Relaxed structures from a DFT study of these cases:
- B in place of one Rh atom in the top plane of the stepped Rh(211) surface
- B in place of one Rh atom 0.7 Å below the stepped Rh(211) surface
- B in place of one Rh atom 2.2 Å below the stepped Rh(211) surface
- B in place of one Rh atom 4.5 Å below the stepped Rh(211) surface

They can include metastable forms, forms that only their symmetry keeps from distorting, and reference structures, such as a clean host or a free molecule. Many lattices were held, and may come from another functional. Learned potentials proposed many of the starting structures, and made any amorphous part.

A slab (1 B and 55 Rh atoms), relaxed in rev-vdW-DF2 with the first 16 atoms held:
56
Lattice="8.5123 0 0 -1.7025 8.3403 0 0 0 23.6" pbc="T T F"
Rh 4.256 1.738 5.5
Rh 5.959 3.823 5.5
Rh -0.851 5.908 5.5
Rh 0.851 7.993 5.5
Rh 6.81 1.39 6.277
Rh 0 3.475 6.277
Rh 1.702 5.56 6.277
Rh 3.405 7.645 6.277
Rh 0.851 1.042 7.054
Rh 2.554 3.128 7.054
Rh 4.256 5.213 7.054
Rh 5.959 7.298 7.054
Rh 3.405 0.695 7.831
Rh 5.107 2.78 7.831
Rh 6.81 4.865 7.831
Rh 0 6.95 7.831
Rh 5.978 0.334 8.581
Rh 7.678 2.416 8.581
Rh 0.871 4.504 8.575
Rh 2.571 6.586 8.575
Rh 1.718 2.074 9.375
Rh 3.416 4.161 9.376
Rh 5.121 6.243 9.375
Rh -1.691 8.331 9.377
Rh 4.268 1.732 10.149
Rh 5.967 3.812 10.149
Rh -0.848 5.9 10.14
Rh 0.859 7.991 10.14
Rh 6.815 1.386 10.9
Rh 0.005 3.482 10.879
Rh 1.695 5.566 10.913
Rh 3.399 7.639 10.879
Rh 0.848 1.048 11.69
Rh 2.556 3.133 11.692
Rh 4.252 5.209 11.692
Rh 5.953 7.3 11.69
Rh -0.008 6.957 12.442
Rh 3.395 0.708 12.454
Rh 5.105 2.782 12.468
Rh 6.796 4.872 12.454
Rh 0.855 4.499 13.205
Rh 2.573 6.603 13.205
Rh 5.992 0.294 13.258
Rh 7.721 2.411 13.258
Rh 1.7 2.086 14.035
Rh 5.106 6.258 14.035
Rh -1.664 8.309 14.026
Rh 3.419 4.158 14.068
B 6.247 1.849 14.576
Rh -0.861 5.909 14.729
Rh 0.848 8.001 14.729
Rh 4.216 1.709 14.813
Rh 5.979 3.867 14.813
Rh 1.658 5.596 15.44
Rh 0.061 3.579 15.476
Rh 3.316 7.565 15.477

A slab (1 B and 55 Rh atoms), relaxed in rev-vdW-DF2 with the first 16 atoms held:
56
Lattice="8.5123 0 0 -1.7025 8.3403 0 0 0 23.6" pbc="T T F"
Rh 4.256 1.738 5.5
Rh 5.959 3.823 5.5
Rh -0.851 5.908 5.5
Rh 0.851 7.993 5.5
Rh 6.81 1.39 6.277
Rh 0 3.475 6.277
Rh 1.702 5.56 6.277
Rh 3.405 7.645 6.277
Rh 0.851 1.042 7.054
Rh 2.554 3.128 7.054
Rh 4.256 5.213 7.054
Rh 5.959 7.298 7.054
Rh 3.405 0.695 7.831
Rh 5.107 2.78 7.831
Rh 6.81 4.865 7.831
Rh 0 6.95 7.831
Rh 5.979 0.336 8.578
Rh 7.674 2.416 8.58
Rh 0.866 4.505 8.587
Rh 2.571 6.591 8.581
Rh 1.718 2.077 9.369
Rh 3.413 4.161 9.375
Rh 5.119 6.245 9.375
Rh -1.691 8.336 9.375
Rh 4.268 1.728 10.142
Rh 5.967 3.812 10.14
Rh -0.845 5.9 10.141
Rh 0.863 7.991 10.14
Rh 6.814 1.385 10.918
Rh 0.007 3.471 10.892
Rh 1.703 5.564 10.915
Rh 3.408 7.634 10.902
Rh 0.841 1.045 11.682
Rh 2.552 3.132 11.689
Rh 4.253 5.221 11.687
Rh 5.961 7.299 11.685
Rh 6.805 4.866 12.447
Rh -0.011 6.954 12.438
Rh 3.401 0.699 12.452
Rh 5.103 2.786 12.465
Rh 5.96 0.373 13.236
Rh 7.673 2.418 13.244
Rh 0.855 4.502 13.207
Rh 2.562 6.6 13.229
Rh 1.714 2.083 14.043
Rh 0.052 0.03 14.084
Rh 3.414 4.158 14.067
Rh 5.122 6.178 14.054
Rh 4.228 1.748 14.727
Rh 5.974 3.792 14.727
Rh -0.835 5.886 14.74
Rh 0.836 8.012 14.723
B 5.149 8.014 15.031
Rh 0.002 3.526 15.435
Rh 1.665 5.576 15.452
Rh 3.276 7.636 15.559

A slab (1 B and 55 Rh atoms), relaxed in rev-vdW-DF2 with the first 16 atoms held:
56
Lattice="8.5123 0 0 -1.7025 8.3403 0 0 0 23.6" pbc="T T F"
Rh 4.256 1.738 5.5
Rh 5.959 3.823 5.5
Rh -0.851 5.908 5.5
Rh 0.851 7.993 5.5
Rh 6.81 1.39 6.277
Rh 0 3.475 6.277
Rh 1.702 5.56 6.277
Rh 3.405 7.645 6.277
Rh 0.851 1.042 7.054
Rh 2.554 3.128 7.054
Rh 4.256 5.213 7.054
Rh 5.959 7.298 7.054
Rh 3.405 0.695 7.831
Rh 5.107 2.78 7.831
Rh 6.81 4.865 7.831
Rh 0 6.95 7.831
Rh 5.975 0.335 8.58
Rh 7.683 2.417 8.574
Rh 0.87 4.502 8.582
Rh 2.573 6.584 8.574
Rh 1.715 2.075 9.385
Rh 3.418 4.16 9.385
Rh 5.116 6.25 9.38
Rh -1.695 8.333 9.38
Rh 4.263 1.732 10.137
Rh 5.972 3.83 10.119
Rh 0.847 7.978 10.119
Rh -0.85 5.907 10.155
Rh 6.81 1.39 10.9
Rh 0.002 3.474 10.908
Rh 1.704 5.558 10.907
Rh 3.405 7.645 10.9
Rh 0.848 1.038 11.697
Rh 2.549 3.132 11.705
Rh 4.261 5.217 11.697
Rh 5.96 7.297 11.706
Rh 3.423 0.674 12.477
Rh 5.131 2.766 12.477
Rh 6.793 4.867 12.452
Rh -0.005 6.966 12.452
Rh 5.967 0.341 13.214
Rh 7.678 2.417 13.212
Rh 0.854 4.515 13.228
Rh 2.573 6.589 13.212
B 3.722 2.173 13.899
Rh 1.682 2.053 14.121
Rh 3.433 4.196 14.12
Rh 5.118 6.244 14.078
Rh -1.689 8.332 14.077
Rh 5.99 3.818 14.739
Rh 0.862 7.963 14.739
Rh -0.849 5.907 14.755
Rh 6.697 1.391 15.412
Rh 3.38 7.759 15.412
Rh -0.038 3.502 15.464
Rh 1.669 5.592 15.464

A slab (1 B and 55 Rh atoms), relaxed in rev-vdW-DF2 with the first 16 atoms held:
56
Lattice="8.5123 0 0 -1.7025 8.3403 0 0 0 23.6" pbc="T T F"
Rh 4.256 1.738 5.5
Rh 5.959 3.823 5.5
Rh -0.851 5.908 5.5
Rh 0.851 7.993 5.5
Rh 6.81 1.39 6.277
Rh 0 3.475 6.277
Rh 1.702 5.56 6.277
Rh 3.405 7.645 6.277
Rh 0.851 1.042 7.054
Rh 2.554 3.128 7.054
Rh 4.256 5.213 7.054
Rh 5.959 7.298 7.054
Rh 3.405 0.695 7.831
Rh 5.107 2.78 7.831
Rh 6.81 4.865 7.831
Rh 0 6.95 7.831
Rh 5.971 0.336 8.581
Rh 7.681 2.419 8.573
Rh 0.871 4.504 8.58
Rh 2.574 6.588 8.577
Rh 1.714 2.077 9.376
Rh 3.418 4.159 9.38
Rh 5.114 6.243 9.376
Rh -1.693 8.333 9.374
Rh 5.969 3.82 10.131
Rh -0.848 5.898 10.14
Rh 0.857 7.986 10.132
Rh 4.263 1.734 10.159
Rh 6.816 1.392 10.891
Rh -0.007 3.482 10.905
Rh 1.701 5.561 10.896
Rh 3.407 7.641 10.895
Rh 0.85 1.04 11.689
Rh 2.54 3.131 11.699
Rh 4.252 5.205 11.706
Rh 5.973 7.285 11.678
Rh -0.014 6.958 12.431
Rh 3.395 0.707 12.494
Rh 5.067 2.747 12.517
Rh 6.78 4.867 12.456
Rh 5.969 0.31 13.165
Rh 7.691 2.432 13.206
Rh 0.852 4.529 13.226
Rh 2.567 6.586 13.23
Rh 1.694 2.081 14.022
Rh 3.389 4.162 14.045
Rh 6.806 8.328 14.041
Rh 5.096 6.258 14.067
B 5.038 1.751 14.451
Rh -0.857 5.93 14.739
Rh 0.786 7.999 14.71
Rh 5.928 3.814 14.753
Rh 3.217 7.995 15.387
Rh 6.798 1.436 15.466
Rh -0.044 3.535 15.454
Rh 1.651 5.625 15.458

A slab (1 B and 55 Rh atoms), relaxed in rev-vdW-DF2 with the first 16 atoms held:
56
Lattice="8.5123 0 0 -1.7025 8.3403 0 0 0 23.6" pbc="T T F"
Rh 4.256 1.738 5.5
Rh 5.959 3.823 5.5
Rh -0.851 5.908 5.5
Rh 0.851 7.993 5.5
Rh 6.81 1.39 6.277
Rh 0 3.475 6.277
Rh 1.702 5.56 6.277
Rh 3.405 7.645 6.277
Rh 0.851 1.042 7.054
Rh 2.554 3.128 7.054
Rh 4.256 5.213 7.054
Rh 5.959 7.298 7.054
Rh 3.405 0.695 7.831
Rh 5.107 2.78 7.831
Rh 6.81 4.865 7.831
Rh 0 6.95 7.831
Rh 5.976 0.329 8.58
Rh 7.679 2.418 8.583
Rh 0.87 4.508 8.589
Rh 2.576 6.59 8.579
Rh 1.71 2.075 9.37
Rh 3.422 4.165 9.375
Rh 5.116 6.249 9.382
Rh -1.691 8.329 9.375
Rh 4.267 1.727 10.128
Rh 5.966 3.826 10.123
Rh -0.841 5.907 10.137
Rh 0.855 7.985 10.131
Rh 6.819 1.378 10.898
Rh -0.01 3.487 10.925
Rh 1.707 5.569 10.908
Rh 3.417 7.644 10.92
Rh 0.847 1.042 11.69
Rh 2.518 3.156 11.654
Rh 4.249 5.22 11.709
Rh 5.955 7.302 11.692
Rh 3.409 0.62 12.446
Rh 5.184 2.788 12.425
Rh 6.797 4.874 12.449
Rh -0.01 6.961 12.457
Rh 7.673 2.423 13.214
Rh 0.86 4.539 13.231
Rh 5.979 0.31 13.285
Rh 2.58 6.617 13.288
B 3.423 2.463 13.448
Rh 5.137 6.249 14.01
Rh 6.807 8.308 14.043
Rh 1.595 2.037 14.223
Rh 3.416 4.318 14.247
Rh -0.898 5.923 14.743
Rh 5.944 3.822 14.755
Rh 0.81 7.953 14.758
Rh 4.342 1.493 14.948
Rh 6.891 1.468 15.461
Rh -0.083 3.556 15.483
Rh 1.561 5.562 15.495

A slab (1 B and 55 Rh atoms), relaxed in rev-vdW-DF2 with the first 16 atoms held:
56
Lattice="8.5123 0 0 -1.7025 8.3403 0 0 0 23.6" pbc="T T F"
Rh 4.256 1.738 5.5
Rh 5.959 3.823 5.5
Rh -0.851 5.908 5.5
Rh 0.851 7.993 5.5
Rh 6.81 1.39 6.277
Rh 0 3.475 6.277
Rh 1.702 5.56 6.277
Rh 3.405 7.645 6.277
Rh 0.851 1.042 7.054
Rh 2.554 3.128 7.054
Rh 4.256 5.213 7.054
Rh 5.959 7.298 7.054
Rh 3.405 0.695 7.831
Rh 5.107 2.78 7.831
Rh 6.81 4.865 7.831
Rh 0 6.95 7.831
Rh 5.98 0.33 8.584
Rh 7.675 2.415 8.581
Rh 0.862 4.508 8.586
Rh 2.574 6.593 8.581
Rh 1.717 2.078 9.372
Rh 3.415 4.157 9.372
Rh 5.115 6.251 9.375
Rh -1.697 8.334 9.375
Rh 4.274 1.723 10.146
Rh 5.967 3.812 10.136
Rh -0.846 5.903 10.14
Rh 0.863 7.986 10.136
Rh 6.813 1.381 10.932
Rh -0.001 3.472 10.906
Rh 1.705 5.561 10.906
Rh 3.414 7.644 10.932
Rh 0.844 1.051 11.673
Rh 2.558 3.124 11.696
Rh 4.247 5.218 11.673
Rh 5.931 7.32 11.69
Rh 6.799 4.877 12.429
Rh -0.014 6.958 12.429
Rh 3.434 0.692 12.453
Rh 5.116 2.752 12.453
Rh 7.653 2.407 13.221
Rh 0.865 4.507 13.205
Rh 2.577 6.615 13.221
Rh 0.055 0.024 13.993
Rh 5.095 6.197 13.993
Rh 1.718 2.074 14.062
Rh 3.419 4.157 14.062
B 4.95 8.121 14.605
Rh 4.281 1.717 14.669
Rh 5.961 3.834 14.713
Rh -0.841 5.899 14.714
Rh 0.84 7.988 14.713
Rh -0.022 3.512 15.44
Rh 1.662 5.574 15.44
Rh 6.741 1.528 15.532
Rh 3.255 7.686 15.532

A slab (1 B and 55 Rh atoms), relaxed in rev-vdW-DF2 with the first 16 atoms held:
56
Lattice="8.5123 0 0 -1.7025 8.3403 0 0 0 23.6" pbc="T T F"
Rh 4.256 1.738 5.5
Rh 5.959 3.823 5.5
Rh -0.851 5.908 5.5
Rh 0.851 7.993 5.5
Rh 6.81 1.39 6.277
Rh 0 3.475 6.277
Rh 1.702 5.56 6.277
Rh 3.405 7.645 6.277
Rh 0.851 1.042 7.054
Rh 2.554 3.128 7.054
Rh 4.256 5.213 7.054
Rh 5.959 7.298 7.054
Rh 3.405 0.695 7.831
Rh 5.107 2.78 7.831
Rh 6.81 4.865 7.831
Rh 0 6.95 7.831
Rh 5.981 0.329 8.579
Rh 7.673 2.414 8.578
Rh 0.865 4.507 8.57
Rh 2.575 6.595 8.578
Rh 1.714 2.074 9.376
Rh 3.417 4.161 9.376
Rh 5.12 6.252 9.379
Rh -1.697 8.328 9.379
Rh 4.277 1.721 10.148
Rh 5.961 3.81 10.148
Rh -0.848 5.906 10.138
Rh 0.865 7.993 10.149
Rh 6.817 1.377 10.913
Rh 0.005 3.481 10.879
Rh 1.698 5.554 10.88
Rh 3.419 7.641 10.913
Rh 0.839 1.042 11.681
Rh 2.559 3.123 11.688
Rh 4.255 5.226 11.682
Rh 5.931 7.321 11.724
Rh 6.787 4.876 12.428
Rh -0.015 6.971 12.428
Rh 3.466 0.697 12.484
Rh 5.118 2.723 12.483
Rh 7.671 2.445 13.17
Rh 0.847 4.52 13.186
Rh 2.543 6.59 13.172
B 5.332 0.845 13.713
Rh 8.494 0.005 14.019
Rh 1.659 2.098 14.038
Rh 3.383 4.209 14.037
Rh 5.099 6.272 14.018
Rh 5.939 3.861 14.726
Rh -0.871 5.923 14.709
Rh 0.808 8.003 14.727
Rh 4.092 1.871 14.913
Rh 6.72 1.374 15.25
Rh 3.4 7.732 15.256
Rh -0.061 3.512 15.418
Rh 1.653 5.612 15.418

A slab (1 B and 55 Rh atoms), relaxed in rev-vdW-DF2 with the first 16 atoms held:
56
Lattice="8.5123 0 0 -1.7025 8.3403 0 0 0 23.6" pbc="T T F"
Rh 4.256 1.738 5.5
Rh 5.959 3.823 5.5
Rh -0.851 5.908 5.5
Rh 0.851 7.993 5.5
Rh 6.81 1.39 6.277
Rh 0 3.475 6.277
Rh 1.702 5.56 6.277
Rh 3.405 7.645 6.277
Rh 0.851 1.042 7.054
Rh 2.554 3.128 7.054
Rh 4.256 5.213 7.054
Rh 5.959 7.298 7.054
Rh 3.405 0.695 7.831
Rh 5.107 2.78 7.831
Rh 6.81 4.865 7.831
Rh 0 6.95 7.831
Rh 5.995 0.296 8.607
Rh 7.719 2.408 8.607
Rh 0.87 4.5 8.579
Rh 2.575 6.588 8.579
Rh 1.713 2.073 9.383
Rh 3.415 4.162 9.382
Rh 5.121 6.247 9.383
Rh -1.7 8.338 9.415
B 6.333 1.78 9.999
Rh -0.841 5.902 10.144
Rh 0.859 7.984 10.144
Rh 4.264 1.703 10.187
Rh 5.994 3.822 10.187
Rh 0.025 3.469 10.928
Rh 1.711 5.553 10.907
Rh 3.416 7.622 10.928
Rh 0.827 1.048 11.693
Rh 2.566 3.122 11.704
Rh 4.265 5.202 11.704
Rh 5.948 7.32 11.693
Rh -0.007 6.956 12.445
Rh 3.4 0.692 12.461
Rh 5.135 2.758 12.459
Rh 6.811 4.871 12.461
Rh 5.988 0.36 13.178
Rh 7.655 2.401 13.179
Rh 0.877 4.501 13.221
Rh 2.575 6.581 13.221
Rh -1.693 8.332 14.045
Rh 1.719 2.067 14.061
Rh 3.426 4.153 14.057
Rh 5.128 6.243 14.061
Rh 4.264 1.733 14.745
Rh 5.965 3.816 14.745
Rh -0.838 5.904 14.736
Rh 0.857 7.98 14.736
Rh 6.775 1.419 15.438
Rh -0.028 3.491 15.43
Rh 3.384 7.67 15.43
Rh 1.685 5.575 15.46

A slab (1 B and 55 Rh atoms), relaxed in rev-vdW-DF2 with the first 16 atoms held:
56
Lattice="8.5123 0 0 -1.7025 8.3403 0 0 0 23.6" pbc="T T F"
Rh 4.256 1.738 5.5
Rh 5.959 3.823 5.5
Rh -0.851 5.908 5.5
Rh 0.851 7.993 5.5
Rh 6.81 1.39 6.277
Rh 0 3.475 6.277
Rh 1.702 5.56 6.277
Rh 3.405 7.645 6.277
Rh 0.851 1.042 7.054
Rh 2.554 3.128 7.054
Rh 4.256 5.213 7.054
Rh 5.959 7.298 7.054
Rh 3.405 0.695 7.831
Rh 5.107 2.78 7.831
Rh 6.81 4.865 7.831
Rh 0 6.95 7.831
Rh 5.975 0.337 8.615
Rh 7.642 2.413 8.599
Rh 0.868 4.506 8.566
Rh 2.569 6.592 8.573
Rh 1.723 2.075 9.377
Rh 3.413 4.155 9.381
Rh 5.105 6.235 9.384
Rh 6.775 8.314 9.392
Rh -0.85 5.909 10.138
Rh 0.862 7.986 10.136
Rh 4.29 1.72 10.151
Rh 5.959 3.782 10.159
B 7.732 1.602 10.512
Rh -0.012 3.512 10.918
Rh 1.722 5.573 10.895
Rh 3.408 7.656 10.902
Rh 0.821 1.032 11.722
Rh 2.561 3.131 11.698
Rh 4.249 5.209 11.7
Rh 5.921 7.312 11.697
Rh 3.412 0.705 12.441
Rh 5.109 2.764 12.428
Rh 6.78 4.878 12.446
Rh -0.014 6.961 12.438
Rh 5.977 0.367 13.174
Rh 7.615 2.408 13.171
Rh 0.863 4.506 13.203
Rh 2.563 6.595 13.211
Rh 1.707 2.07 14.045
Rh 3.409 4.156 14.049
Rh 5.111 6.244 14.057
Rh 6.797 8.33 14.06
Rh 4.252 1.739 14.736
Rh 5.948 3.819 14.733
Rh -0.851 5.904 14.722
Rh 0.848 7.989 14.72
Rh 6.765 1.428 15.436
Rh -0.041 3.499 15.417
Rh 1.669 5.581 15.444
Rh 3.369 7.677 15.423
